Relaxed point defects in NaMgRb13Ge16 (P21/c)

Each is one defect in a periodic cell, named by the atoms that it adds and removes. Nearby atoms may have rearranged, and its site needn't be the most stable one. Unless it was free, the lattice is the bulk crystal's, which may come from another functional.

Ge in place of one Rb atom (Ge33Mg2Na2Rb25, charge +1), relaxed in r2SCAN:
62
Lattice="0 13.2146 0 0.1548 0 13.2199 13.237 0 -0.0068" pbc="T T T"
Mg 6.607 6.616 0.011
Ge 2.841 3.608 0.112
Rb 9.77 9.046 0.499
Ge 2.694 1.113 0.618
Rb 9.636 2.17 0.569
Ge 3.986 7.498 0.579
Ge 6.044 9.186 0.859
Ge 0.579 2.76 0.992
Rb 0.691 10.097 2.336
Rb 6.099 3.52 2.379
Ge 4.131 9.165 2.484
Ge 1.109 0.882 2.632
Ge 2.664 2.812 2.61
Ge 5.683 7.185 2.561
Rb 10.858 12.575 3.049
Rb 9.062 6.047 3.186
Rb 4.484 12.569 3.364
Rb 2.528 6.14 3.647
Ge 12.407 7.328 3.837
Ge 10.762 9.244 3.876
Ge 7.713 0.538 4.034
Ge 9.257 2.522 4.118
Rb 7.342 9.891 4.188
Rb 12.558 3.749 4.299
Ge 12.713 9.327 5.517
Ge 7.303 2.575 5.694
Ge 10.73 7.64 5.824
Rb 3.438 8.87 6.032
Ge 9.358 0.933 6.079
Rb 3.657 2.524 6.12
Mg 6.733 0.028 6.578
Na 13.304 6.614 6.609
Rb 13.114 0.111 6.898
Rb 9.779 10.698 7.138
Ge 4.085 12.331 7.063
Rb 9.933 4.39 7.271
Ge 2.655 5.558 7.428
Ge 6.15 10.701 7.427
Ge 0.655 3.857 7.652
Rb 0.792 9.583 8.905
Ge 4.215 10.724 9.013
Rb 6.041 3.297 9.11
Ge 5.75 12.726 9.094
Ge 0.913 5.845 9.331
Ge 2.553 3.921 9.373
Rb 10.893 7.227 9.656
Rb 9.079 0.589 9.816
Rb 2.636 0.616 10.137
Rb 4.293 6.918 10.247
Ge 12.5 12.514 10.431
Ge 10.849 10.601 10.52
Ge 7.766 6.144 10.708
Rb 7.341 9.846 10.735
Rb 12.607 3.013 10.8
Ge 9.238 4.107 10.765
Ge 12.841 10.51 12.099
Ge 7.255 4.1 12.309
Rb 3.438 10.788 12.479
Ge 10.849 12.205 12.457
Ge 9.398 5.651 12.747
Rb 0.546 6.612 12.957
Na 0.193 13.193 13.124

Ge in place of one Rb atom (Ge33Mg2Na2Rb25, charge -1), relaxed in r2SCAN:
62
Lattice="0 13.2146 0 0.1548 0 13.2199 13.237 0 -0.0068" pbc="T T T"
Rb 9.992 9.094 0.471
Rb 9.812 2.364 0.571
Ge 4.1 7.48 0.553
Ge 6.181 9.115 0.932
Ge 2.899 0.663 1.17
Ge 13.243 2.771 1.419
Rb 5.772 3.199 2.022
Rb 0.75 10.258 2.296
Ge 2.372 2.846 2.503
Ge 4.233 9.068 2.509
Ge 5.742 7.042 2.553
Ge 0.918 0.776 2.867
Rb 9.151 6.063 3.032
Rb 10.817 12.787 2.987
Rb 2.481 6.101 3.607
Rb 4.326 12.397 3.722
Ge 12.406 7.468 3.809
Ge 10.806 9.428 3.873
Ge 7.593 0.514 4.089
Ge 8.999 2.596 4.077
Rb 7.38 9.864 4.215
Rb 12.373 3.704 4.46
Ge 12.732 9.42 5.534
Ge 7.075 2.589 5.671
Ge 10.706 7.761 5.776
Rb 3.476 2.508 5.918
Ge 9.249 1.079 6.087
Rb 3.454 8.866 6.052
Na 13.294 6.705 6.569
Rb 0.103 0 6.686
Mg 6.693 0.064 6.666
Rb 9.83 10.855 7.143
Rb 9.686 4.576 7.173
Ge 2.675 5.614 7.272
Ge 4.08 12.338 7.267
Ge 6.165 10.705 7.462
Ge 0.652 3.979 7.571
Rb 0.851 9.656 8.958
Rb 6.004 3.261 9.095
Ge 4.298 10.656 9.135
Ge 2.605 3.969 9.214
Ge 5.828 12.66 9.219
Ge 1.024 5.925 9.272
Rb 11.025 7.289 9.661
Rb 9.143 0.669 9.818
Rb 4.332 6.951 10.172
Rb 2.723 0.67 10.266
Ge 12.53 12.622 10.367
Ge 10.913 10.673 10.499
Ge 7.786 6.165 10.581
Rb 12.683 3.023 10.713
Ge 9.342 4.183 10.654
Rb 7.459 9.827 10.79
Ge 12.929 10.682 12.066
Ge 7.374 4.125 12.202
Ge 10.929 12.327 12.414
Ge 9.452 5.757 12.602
Rb 3.61 10.855 12.627
Rb 1.003 5.934 13.005
Ge 2.207 2.654 13.132
Na 0.312 0.151 13.187
Mg 6.833 6.592 13.188

Ge in place of one Rb atom (Ge33Mg2Na2Rb25, charge -3), loosely relaxed in r2SCAN:
62
Lattice="0 13.2146 0 0.1548 0 13.2199 13.237 0 -0.0068" pbc="T T T"
Rb 13.182 6.461 0.141
Ge 4.092 7.458 0.403
Rb 9.786 9.27 0.511
Rb 9.908 2.46 0.601
Ge 6.085 9.075 0.844
Ge 2.721 1.008 0.869
Ge 0.774 2.736 1.188
Rb 6.102 3.241 2.265
Rb 0.706 10.239 2.339
Ge 5.672 7.025 2.42
Ge 4.093 9.032 2.415
Ge 0.985 0.692 2.809
Ge 2.692 2.552 2.88
Rb 10.905 12.658 2.908
Rb 9.067 6.003 3.222
Rb 2.509 5.949 3.542
Rb 4.333 12.542 3.466
Ge 12.393 7.401 3.864
Ge 10.775 9.347 3.863
Ge 7.74 0.312 3.995
Ge 9.198 2.377 4.067
Rb 7.286 9.786 4.125
Rb 12.559 3.633 4.262
Ge 7.23 2.364 5.603
Ge 12.668 9.375 5.565
Ge 10.643 7.724 5.791
Rb 3.181 8.861 5.901
Ge 9.332 0.846 6.063
Rb 3.915 2.61 6.426
Na 13.091 6.583 6.641
Mg 6.715 13.087 6.565
Rb 0.087 0.189 6.703
Ge 4.045 12.223 7.103
Rb 9.776 10.779 7.161
Ge 2.451 5.577 7.315
Ge 6.04 10.48 7.337
Rb 9.377 4.471 7.351
Ge 0.495 3.887 7.668
Rb 0.71 9.58 8.983
Ge 4.162 10.546 8.996
Ge 5.78 12.475 9.069
Ge 2.49 3.967 9.261
Ge 0.848 5.886 9.351
Ge 6.73 3.772 9.587
Rb 8.808 0.868 9.847
Rb 4.368 6.939 9.848
Rb 10.812 7.236 9.851
Rb 2.84 0.686 10.248
Ge 12.531 12.63 10.343
Ge 7.503 6.007 10.459
Ge 10.826 10.743 10.488
Rb 7.353 9.689 10.716
Rb 12.56 3.078 10.885
Ge 9.259 4.23 10.918
Ge 7.006 3.933 12.062
Ge 12.796 10.685 12.097
Ge 10.863 12.445 12.343
Rb 3.666 4.124 12.547
Rb 3.451 10.816 12.557
Ge 9.865 5.854 12.992
Na 0.254 0.127 13.184
Mg 7.212 6.497 13.186

Ge in place of one Rb atom (Ge33Mg2Na2Rb25, charge -5), relaxed in r2SCAN:
62
Lattice="0 13.2146 0 0.1548 0 13.2199 13.237 0 -0.0068" pbc="T T T"
Ge 3.74 7.631 0.418
Rb 9.762 9.199 0.496
Rb 9.966 2.408 0.607
Ge 5.985 8.872 0.629
Ge 2.844 1.088 0.968
Ge 0.88 2.797 1.225
Ge 5.536 6.829 2.082
Rb 6.073 3.068 2.159
Rb 0.749 10.231 2.352
Ge 4.192 9.06 2.485
Ge 1.005 0.705 2.803
Rb 10.982 12.682 2.946
Ge 2.685 2.563 3.033
Rb 9.012 5.992 3.159
Rb 2.452 5.995 3.518
Rb 4.294 12.557 3.615
Ge 10.717 9.428 3.821
Ge 12.313 7.476 3.858
Ge 7.765 0.235 3.989
Ge 9.189 2.329 4.004
Rb 7.235 9.707 4.013
Rb 12.5 3.719 4.222
Ge 7.193 2.34 5.483
Ge 12.564 9.46 5.567
Ge 10.515 7.806 5.744
Rb 3.075 8.936 5.902
Ge 9.321 0.887 6.061
Na 12.955 6.694 6.627
Mg 6.742 13.113 6.597
Rb 4.052 2.777 6.653
Rb 0.187 0.458 6.97
Ge 6.014 10.438 7.243
Rb 9.768 10.862 7.205
Ge 4.111 12.306 7.23
Ge 2.293 5.633 7.306
Rb 9.203 4.302 7.496
Ge 0.234 4.058 7.697
Rb 0.707 9.658 8.968
Ge 4.209 10.518 9.004
Ge 5.979 12.313 9.092
Ge 2.304 4.059 9.274
Ge 0.698 6.032 9.331
Ge 6.044 3.446 9.581
Rb 4.286 6.932 9.836
Rb 10.639 7.177 9.757
Rb 8.819 0.964 9.961
Ge 7.328 5.515 10.26
Ge 12.567 12.626 10.417
Rb 3.57 1.093 10.455
Rb 7.369 9.406 10.6
Ge 10.873 10.715 10.554
Rb 12.647 3.132 10.991
Ge 9.422 4.297 11.123
Ge 7.103 3.506 11.91
Ge 12.864 10.656 12.137
Ge 10.936 12.401 12.431
Rb 3.805 4.296 12.59
Rb 3.524 10.943 12.56
Ge 10.21 5.795 13.02
Mg 7.533 6.098 12.95
Na 0.399 0.159 13.147
Rb 0.28 6.747 13.107

Ge in place of one Rb atom (Ge33Mg2Na2Rb25, charge -2, atomic moments summing to 0.4 μB), relaxed in r2SCAN:
62
Lattice="0 13.2146 0 0.1548 0 13.2199 13.237 0 -0.0068" pbc="T T T"
Rb 13.186 6.531 0.045
Mg 6.883 6.54 0.052
Ge 4.076 7.451 0.429
Rb 9.746 9.225 0.498
Rb 9.963 2.402 0.595
Ge 2.677 1.015 0.856
Ge 6.073 9.1 0.871
Ge 0.711 2.726 1.168
Rb 6.041 3.216 2.309
Rb 0.689 10.232 2.339
Ge 4.081 9.041 2.414
Ge 5.655 7.058 2.493
Ge 0.952 0.691 2.799
Ge 2.631 2.573 2.858
Rb 10.89 12.63 2.943
Rb 9.058 5.997 3.18
Rb 4.295 12.57 3.475
Rb 2.479 5.954 3.562
Ge 12.376 7.357 3.836
Ge 10.748 9.297 3.842
Ge 7.722 0.344 3.984
Ge 9.188 2.399 4.039
Rb 7.282 9.828 4.138
Rb 12.574 3.602 4.301
Ge 12.652 9.334 5.531
Ge 7.246 2.397 5.613
Ge 10.634 7.679 5.773
Rb 3.21 8.869 5.918
Ge 9.346 0.861 6.028
Rb 3.904 2.627 6.429
Na 13.119 6.584 6.628
Mg 6.709 13.121 6.556
Rb 0.093 0.205 6.724
Rb 9.78 10.767 7.13
Ge 4.034 12.235 7.108
Rb 9.514 4.404 7.317
Ge 2.459 5.593 7.342
Ge 6.058 10.531 7.356
Ge 0.493 3.91 7.699
Rb 0.743 9.593 8.965
Ge 4.182 10.576 9.016
Ge 5.762 12.544 9.068
Ge 2.498 3.983 9.282
Ge 0.862 5.908 9.38
Ge 6.891 3.812 9.64
Rb 10.862 7.239 9.702
Rb 8.894 0.798 9.786
Rb 4.468 6.893 9.832
Rb 2.791 0.681 10.248
Ge 12.51 12.585 10.366
Ge 10.821 10.687 10.473
Ge 7.662 6.09 10.626
Rb 7.339 9.784 10.736
Rb 12.636 3.04 10.894
Ge 9.307 4.141 10.874
Ge 7.059 4.01 12.128
Ge 12.783 10.626 12.098
Ge 10.835 12.368 12.356
Rb 3.664 4.099 12.561
Rb 3.444 10.834 12.555
Ge 9.676 5.863 12.841
Na 0.232 0.081 13.185

Ge in place of one Rb atom (Ge33Mg2Na2Rb25, charge -4, atomic moments summing to 0.4 μB), relaxed in r2SCAN:
62
Lattice="0 13.2146 0 0.1548 0 13.2199 13.237 0 -0.0068" pbc="T T T"
Ge 3.726 7.609 0.412
Rb 9.744 9.202 0.487
Rb 9.951 2.406 0.618
Ge 5.988 8.841 0.599
Ge 2.83 1.06 0.959
Ge 0.844 2.747 1.236
Ge 5.523 6.798 2.08
Rb 6.1 3.058 2.159
Rb 0.758 10.208 2.339
Ge 4.218 9.026 2.464
Ge 1.026 0.673 2.823
Ge 2.693 2.558 3.006
Rb 10.996 12.661 2.979
Rb 9.026 5.988 3.148
Rb 2.454 5.976 3.531
Rb 4.312 12.547 3.604
Ge 10.729 9.374 3.825
Ge 12.345 7.441 3.866
Ge 7.804 0.248 4.029
Rb 7.252 9.696 4.008
Ge 9.215 2.349 4.055
Rb 12.544 3.688 4.251
Ge 7.207 2.353 5.527
Ge 12.58 9.431 5.567
Ge 10.549 7.764 5.758
Rb 3.084 8.92 5.902
Ge 9.331 0.898 6.108
Rb 3.984 2.764 6.553
Na 13.007 6.675 6.639
Mg 6.728 13.114 6.595
Rb 0.192 0.417 6.98
Ge 5.988 10.453 7.228
Rb 9.755 10.836 7.184
Ge 4.088 12.322 7.223
Ge 2.358 5.66 7.335
Rb 9.287 4.371 7.442
Ge 0.356 4.025 7.716
Rb 0.697 9.671 8.982
Ge 4.19 10.532 8.995
Ge 5.961 12.314 9.083
Ge 2.385 4.087 9.304
Ge 0.749 6.028 9.354
Ge 6.044 3.536 9.501
Rb 10.68 7.204 9.775
Rb 4.289 6.998 9.906
Rb 8.807 0.936 9.959
Ge 7.371 5.609 10.214
Rb 3.549 1.072 10.447
Ge 12.53 12.644 10.42
Ge 10.832 10.739 10.547
Rb 7.381 9.438 10.575
Rb 12.633 3.151 10.999
Ge 9.368 4.278 11.07
Ge 7.01 3.603 11.865
Ge 12.825 10.664 12.132
Ge 10.907 12.408 12.441
Rb 3.527 10.938 12.554
Rb 3.71 4.269 12.663
Mg 7.466 6.17 12.945
Ge 10.124 5.781 12.986
Na 0.39 0.138 13.146
Rb 0.224 6.764 13.141

Ge in place of one Rb atom (Ge33Mg2Na2Rb25, charge +2, atomic moments summing to 0.4 μB), relaxed in r2SCAN:
62
Lattice="0 13.2146 0 0.1548 0 13.2199 13.237 0 -0.0068" pbc="T T T"
Ge 2.854 3.605 0.16
Rb 9.757 9.048 0.484
Ge 2.697 1.107 0.627
Rb 9.581 2.153 0.566
Ge 3.98 7.476 0.55
Ge 6.027 9.179 0.848
Ge 0.584 2.758 1.009
Rb 6.106 3.494 2.348
Rb 0.702 10.136 2.351
Ge 5.679 7.17 2.539
Ge 4.108 9.138 2.461
Ge 1.112 0.858 2.632
Ge 2.662 2.792 2.635
Rb 10.821 12.547 3.015
Rb 9.058 6.027 3.183
Rb 4.513 12.534 3.311
Rb 2.555 6.116 3.61
Ge 12.465 7.331 3.842
Ge 10.776 9.186 3.877
Ge 7.711 0.52 4.032
Ge 9.248 2.508 4.11
Rb 7.332 9.866 4.185
Rb 12.53 3.716 4.282
Ge 12.736 9.305 5.549
Ge 7.298 2.556 5.689
Ge 10.759 7.628 5.848
Rb 3.459 8.892 5.99
Ge 9.36 0.923 6.075
Rb 3.712 2.442 6.057
Mg 6.733 0.009 6.569
Na 0.111 6.623 6.621
Rb 13.078 13.205 6.851
Ge 4.071 12.306 7.036
Rb 9.755 10.684 7.139
Rb 9.847 4.41 7.261
Ge 2.715 5.446 7.448
Ge 6.144 10.696 7.449
Ge 0.726 3.874 7.662
Rb 0.789 9.623 8.947
Ge 4.194 10.74 9.017
Rb 6.055 3.305 9.118
Ge 5.718 12.749 9.076
Ge 0.82 5.782 9.377
Ge 2.612 4.11 9.588
Rb 10.843 7.275 9.654
Rb 9.064 0.606 9.798
Rb 2.629 0.668 10.107
Rb 4.411 7.141 10.175
Ge 12.515 12.532 10.433
Ge 10.862 10.626 10.502
Ge 9.241 4.128 10.739
Ge 7.771 6.165 10.701
Rb 7.361 9.961 10.792
Rb 12.523 2.958 10.858
Ge 12.829 10.522 12.111
Ge 7.262 4.105 12.285
Ge 10.842 12.224 12.443
Rb 3.424 10.804 12.489
Ge 9.403 5.648 12.738
Rb 0.54 6.632 13.017
Na 0.192 13.192 13.128
Mg 6.757 6.61 13.215

Ge in place of one Na atom (Ge33Mg2NaRb26, charge +1), relaxed in r2SCAN:
62
Lattice="0 13.2146 0 0.1548 0 13.2199 13.237 0 -0.0068" pbc="T T T"
Rb 13.218 6.538 0.032
Mg 6.614 6.595 -0.001
Ge 13.155 13.18 -0.005
Ge 3.963 7.487 0.496
Rb 10.003 2.309 0.635
Rb 9.665 9.069 0.564
Ge 2.487 0.931 0.737
Ge 6.011 9.15 0.844
Ge 0.566 2.622 1.051
Ge 4.085 9.086 2.445
Rb 0.683 10.233 2.37
Rb 6.083 3.342 2.456
Ge 5.642 7.11 2.513
Ge 0.881 0.703 2.737
Ge 2.58 2.61 2.658
Rb 10.802 12.58 2.988
Rb 9.008 5.996 3.24
Rb 4.335 12.582 3.373
Rb 2.522 6.002 3.633
Ge 12.399 7.332 3.809
Ge 10.731 9.237 3.893
Ge 7.669 0.479 4.092
Ge 9.231 2.452 4.143
Rb 7.257 9.876 4.19
Rb 12.603 3.645 4.26
Ge 12.696 9.307 5.518
Ge 7.304 2.538 5.743
Ge 10.735 7.594 5.813
Rb 3.342 8.911 5.968
Ge 9.342 0.872 6.109
Rb 3.63 2.53 6.081
Rb 0.113 13.19 6.549
Mg 6.682 0.004 6.608
Na 0.095 6.601 6.593
Rb 9.745 10.681 7.097
Ge 4.027 12.331 7.098
Rb 10.069 4.279 7.243
Ge 2.674 5.608 7.411
Ge 6.074 10.68 7.468
Ge 0.703 3.898 7.685
Rb 6.116 3.375 9
Rb 0.771 9.562 8.952
Ge 4.143 10.749 9.064
Ge 5.691 12.735 9.123
Ge 2.649 3.967 9.329
Ge 0.984 5.876 9.393
Rb 10.881 7.192 9.576
Rb 9.018 0.642 9.823
Rb 4.36 7.205 10.015
Rb 2.555 0.623 10.212
Ge 10.821 10.589 10.497
Ge 12.474 12.534 10.522
Ge 7.758 6.108 10.711
Rb 7.315 9.87 10.747
Rb 12.705 2.979 10.839
Ge 9.304 4.122 10.762
Ge 12.761 10.57 12.183
Ge 7.371 4.048 12.352
Ge 10.782 12.21 12.452
Rb 3.374 10.88 12.575
Rb 3.718 4.087 12.657
Ge 9.422 5.694 12.732

Ge in place of one Na atom (Ge33Mg2NaRb26, charge +3), relaxed in r2SCAN:
62
Lattice="0 13.2146 0 0.1548 0 13.2199 13.237 0 -0.0068" pbc="T T T"
Mg 6.617 6.607 -0.005
Ge 2.447 0.776 0.494
Ge 3.95 7.471 0.485
Rb 9.647 9.084 0.63
Rb 9.901 2.429 0.691
Ge 0.375 2.515 0.807
Ge 6.01 9.12 0.881
Ge 2.294 2.369 2.396
Rb 6.097 3.365 2.446
Ge 5.608 7.052 2.51
Ge 4.073 9.043 2.46
Rb 0.738 10.12 2.504
Ge 0.695 0.477 2.55
Rb 10.688 12.534 3.114
Rb 8.984 6.019 3.276
Rb 4.393 12.497 3.362
Rb 2.49 5.977 3.643
Ge 12.384 7.327 3.868
Ge 10.725 9.233 3.919
Ge 7.643 0.509 4.089
Ge 9.221 2.47 4.152
Rb 7.245 9.777 4.24
Rb 12.542 3.66 4.271
Ge 12.664 9.32 5.579
Ge 7.291 2.558 5.744
Ge 10.7 7.61 5.851
Rb 3.39 8.881 5.98
Ge 9.325 0.898 6.12
Rb 3.669 2.514 6.085
Na 13.309 6.6 6.598
Mg 6.695 13.213 6.604
Rb 13.303 13.212 6.603
Rb 9.717 10.696 7.125
Ge 4.066 12.315 7.091
Rb 10 4.332 7.229
Ge 2.688 5.605 7.358
Ge 6.1 10.654 7.467
Ge 0.728 3.891 7.631
Rb 0.849 9.552 8.937
Rb 6.144 3.439 8.969
Ge 4.171 10.743 9.059
Ge 5.749 12.705 9.119
Ge 2.665 3.983 9.291
Ge 1.002 5.886 9.339
Rb 10.899 7.239 9.566
Rb 8.996 0.717 9.847
Rb 4.407 7.194 9.934
Rb 2.702 0.679 10.096
Rb 12.649 3.089 10.702
Ge 9.315 4.17 10.749
Ge 7.782 6.162 10.701
Ge 12.693 12.738 10.658
Rb 7.293 9.851 10.767
Ge 11.094 10.845 10.81
Ge 7.379 4.094 12.329
Ge 13.014 10.698 12.399
Rb 3.487 10.78 12.519
Rb 3.745 4.126 12.578
Ge 9.439 5.74 12.726
Ge 10.942 12.436 12.715
Ge 13.389 -0.001 13.21
Rb 13.389 6.595 13.207

Ge in place of one Na atom (Ge33Mg2NaRb26, charge -1), relaxed in r2SCAN:
62
Lattice="0 13.2146 0 0.1548 0 13.2199 13.237 0 -0.0068" pbc="T T T"
Ge 0.016 0.009 0.011
Ge 3.976 7.506 0.488
Rb 9.725 9.155 0.472
Rb 10.153 2.263 0.633
Ge 2.48 0.979 0.795
Ge 6.024 9.181 0.845
Ge 0.53 2.678 1.181
Rb 0.65 10.336 2.297
Rb 6.088 3.299 2.425
Ge 4.084 9.113 2.428
Ge 5.651 7.136 2.512
Ge 0.84 0.787 2.826
Ge 2.652 2.662 2.758
Rb 10.854 12.65 2.872
Rb 9.041 6.007 3.187
Rb 4.301 12.662 3.348
Rb 2.511 6.008 3.6
Ge 12.407 7.346 3.777
Ge 10.744 9.257 3.866
Ge 7.702 0.491 4.09
Ge 9.249 2.477 4.162
Rb 7.28 9.93 4.158
Rb 12.677 3.661 4.303
Ge 12.71 9.308 5.483
Ge 7.3 2.541 5.745
Ge 10.742 7.608 5.787
Rb 3.33 8.927 5.949
Ge 9.353 0.887 6.123
Rb 3.61 2.527 6.083
Mg 6.694 -0.001 6.603
Na 13.311 6.604 6.601
Rb 13.303 13.213 6.608
Rb 9.778 10.684 7.125
Ge 4.036 12.325 7.086
Rb 10.057 4.288 7.26
Ge 2.646 5.603 7.421
Ge 6.089 10.672 7.462
Ge 0.679 3.902 7.726
Rb 0.711 9.552 8.908
Ge 4.142 10.737 9.047
Rb 6.11 3.281 9.051
Ge 5.688 12.723 9.116
Ge 2.645 3.954 9.343
Ge 0.981 5.865 9.432
Rb 10.879 7.207 9.611
Rb 9.09 0.548 9.862
Rb 4.349 7.206 10.021
Rb 2.534 0.56 10.338
Ge 12.54 12.424 10.378
Ge 10.732 10.549 10.453
Ge 7.739 6.077 10.698
Ge 9.304 4.1 10.782
Rb 7.301 9.917 10.785
Rb 12.74 2.87 10.903
Ge 12.854 10.533 12.026
Ge 7.364 4.033 12.364
Ge 10.924 12.239 12.415
Rb 3.232 10.948 12.575
Rb 3.665 4.062 12.733
Ge 9.413 5.706 12.723
Mg 6.772 6.608 13.215
Rb 13.386 6.599 13.206

Ge in place of one Na atom (Ge33Mg2NaRb26, charge +2, atomic moments summing to 0.6 μB), relaxed in r2SCAN:
62
Lattice="0 13.2146 0 0.1548 0 13.2199 13.237 0 -0.0068" pbc="T T T"
Mg 6.618 6.607 -0.004
Ge 3.954 7.48 0.483
Ge 2.503 0.875 0.629
Rb 9.659 9.1 0.604
Rb 9.966 2.378 0.659
Ge 0.503 2.581 0.925
Ge 6.006 9.133 0.875
Rb 6.079 3.353 2.446
Rb 0.701 10.181 2.44
Ge 5.613 7.067 2.509
Ge 4.067 9.051 2.457
Ge 0.803 0.598 2.631
Ge 2.451 2.501 2.551
Rb 10.75 12.566 3.05
Rb 8.996 6.012 3.254
Rb 4.376 12.526 3.359
Rb 2.492 5.981 3.632
Ge 12.384 7.332 3.854
Ge 10.726 9.243 3.914
Ge 7.657 0.498 4.088
Ge 9.225 2.468 4.144
Rb 7.249 9.798 4.236
Rb 12.572 3.646 4.257
Ge 12.672 9.319 5.562
Ge 7.295 2.552 5.738
Ge 10.703 7.616 5.842
Rb 3.364 8.892 5.978
Ge 9.333 0.895 6.115
Rb 3.653 2.509 6.069
Mg 6.695 -0.001 6.605
Rb 13.302 -0.001 6.604
Na 13.31 6.601 6.599
Rb 9.733 10.703 7.141
Ge 4.058 12.318 7.095
Rb 10.025 4.323 7.231
Ge 2.685 5.597 7.368
Ge 6.096 10.66 7.473
Ge 0.719 3.891 7.648
Rb 6.14 3.417 8.972
Rb 0.819 9.566 8.951
Ge 4.166 10.746 9.066
Ge 5.733 12.716 9.122
Ge 2.664 3.97 9.297
Ge 1.004 5.879 9.355
Rb 10.896 7.235 9.576
Rb 9.012 0.688 9.852
Rb 4.394 7.201 9.957
Rb 2.64 0.646 10.157
Ge 12.584 12.614 10.573
Ge 7.778 6.148 10.703
Ge 10.937 10.711 10.656
Rb 12.688 3.03 10.766
Ge 9.322 4.164 10.753
Rb 7.311 9.862 10.766
Ge 7.385 4.08 12.335
Ge 12.886 10.632 12.28
Rb 3.734 4.112 12.605
Rb 3.423 10.833 12.551
Ge 10.887 12.338 12.578
Ge 9.436 5.733 12.728
Ge 0.154 -0.001 13.214
Rb 13.387 6.594 13.208

Ge in place of one Mg atom (Ge33MgNa2Rb26, charge -2), relaxed in r2SCAN:
62
Lattice="0 13.2146 0 0.1548 0 13.2199 13.237 0 -0.0068" pbc="T T T"
Na 13.143 0.072 0.037
Mg 6.662 6.633 0.009
Rb 0.113 6.641 0.055
Ge 4.033 7.456 0.508
Rb 9.987 2.348 0.639
Rb 9.696 9.148 0.574
Ge 2.593 1.003 0.66
Ge 6.009 9.174 0.905
Ge 0.729 2.772 1.056
Ge 5.698 7.104 2.54
Ge 4.078 9.025 2.491
Ge 2.754 2.591 2.625
Rb 6.237 3.394 2.631
Rb 0.752 10.383 2.564
Ge 1.031 0.765 2.739
Rb 4.889 12.65 2.662
Rb 10.83 12.687 3.073
Rb 9.138 6.015 3.213
Rb 2.575 5.892 3.636
Ge 12.491 7.368 3.864
Ge 10.801 9.262 3.896
Ge 9.396 2.631 4.064
Rb 12.729 3.601 4.237
Ge 7.801 0.554 4.296
Rb 7.302 9.847 4.334
Ge 12.701 9.348 5.585
Ge 7.508 2.533 5.823
Ge 10.765 7.631 5.825
Rb 3.297 8.822 6.005
Ge 5.06 11.836 6.026
Ge 9.595 1.053 6.058
Rb 3.746 2.025 6.061
Na 0.162 6.629 6.63
Rb 13.066 0.266 6.837
Rb 9.72 10.845 7.058
Rb 10.147 4.346 7.181
Ge 2.782 5.469 7.352
Ge 3.07 12.066 7.513
Ge 0.747 3.896 7.711
Ge 6.188 10.333 7.711
Ge 5.488 12.763 8.445
Rb 6.143 3.496 8.861
Rb 0.731 9.761 8.983
Ge 1.109 5.933 9.345
Ge 4.196 10.66 9.278
Ge 2.68 3.934 9.354
Rb 8.898 0.622 9.582
Rb 10.91 7.309 9.568
Rb 4.427 7.243 9.957
Rb 2.608 0.589 10.345
Ge 10.728 10.655 10.507
Ge 12.355 12.594 10.498
Ge 9.316 4.183 10.72
Ge 7.779 6.179 10.71
Rb 12.725 3.059 10.863
Rb 7.273 10.051 10.894
Ge 12.655 10.602 12.179
Ge 7.407 4.097 12.337
Ge 10.648 12.276 12.449
Rb 3.816 4.085 12.669
Ge 9.46 5.741 12.705
Rb 3.126 10.717 12.653

Ge in place of one Mg atom (Ge33MgNa2Rb26, charge -1, atomic moments summing to 0.5 μB), relaxed in r2SCAN:
62
Lattice="0 13.2146 0 0.1548 0 13.2199 13.237 0 -0.0068" pbc="T T T"
Na 13.151 0.036 0.03
Mg 6.649 6.638 0.018
Rb 0.033 6.602 0.066
Ge 4.008 7.479 0.5
Rb 9.731 9.134 0.541
Rb 10.003 2.335 0.6
Ge 2.573 1.002 0.689
Ge 6.01 9.176 0.921
Ge 0.679 2.746 1.056
Rb 0.694 10.326 2.439
Ge 5.648 7.099 2.538
Ge 4.052 9.046 2.472
Rb 6.142 3.329 2.586
Ge 0.978 0.739 2.745
Ge 2.674 2.597 2.656
Rb 4.639 12.606 2.868
Rb 10.749 12.65 3.061
Rb 9.084 5.958 3.174
Rb 2.52 5.925 3.642
Ge 12.433 7.291 3.789
Ge 10.8 9.229 3.852
Ge 9.178 2.484 4.05
Rb 12.607 3.56 4.215
Rb 7.338 9.733 4.329
Ge 7.627 0.291 4.543
Ge 12.742 9.261 5.493
Ge 10.753 7.596 5.78
Ge 7.439 2.463 5.895
Rb 3.418 8.942 5.957
Ge 9.537 1.006 6.106
Rb 3.704 2.27 6.088
Ge 5.541 12.169 6.173
Na 0.141 6.602 6.588
Rb 13.121 0.326 6.809
Rb 9.925 10.827 7.049
Rb 10.083 4.327 7.197
Ge 2.758 5.554 7.373
Ge 3.28 12.283 7.371
Ge 0.746 3.925 7.689
Ge 6.488 10.567 7.812
Ge 5.524 12.878 8.684
Rb 0.782 9.745 8.902
Rb 6.127 3.473 8.96
Ge 4.253 10.646 9.012
Ge 1.06 5.946 9.347
Ge 2.665 3.981 9.351
Rb 8.933 0.569 9.625
Rb 10.914 7.28 9.56
Rb 4.393 7.232 10.005
Rb 2.558 0.657 10.348
Ge 10.796 10.613 10.479
Ge 12.406 12.568 10.45
Ge 9.297 4.173 10.733
Ge 7.774 6.18 10.721
Rb 12.705 3.064 10.844
Rb 7.358 10.008 10.971
Ge 12.728 10.579 12.135
Ge 7.4 4.106 12.364
Ge 10.708 12.245 12.407
Rb 3.207 10.745 12.527
Rb 3.772 4.1 12.695
Ge 9.46 5.744 12.707
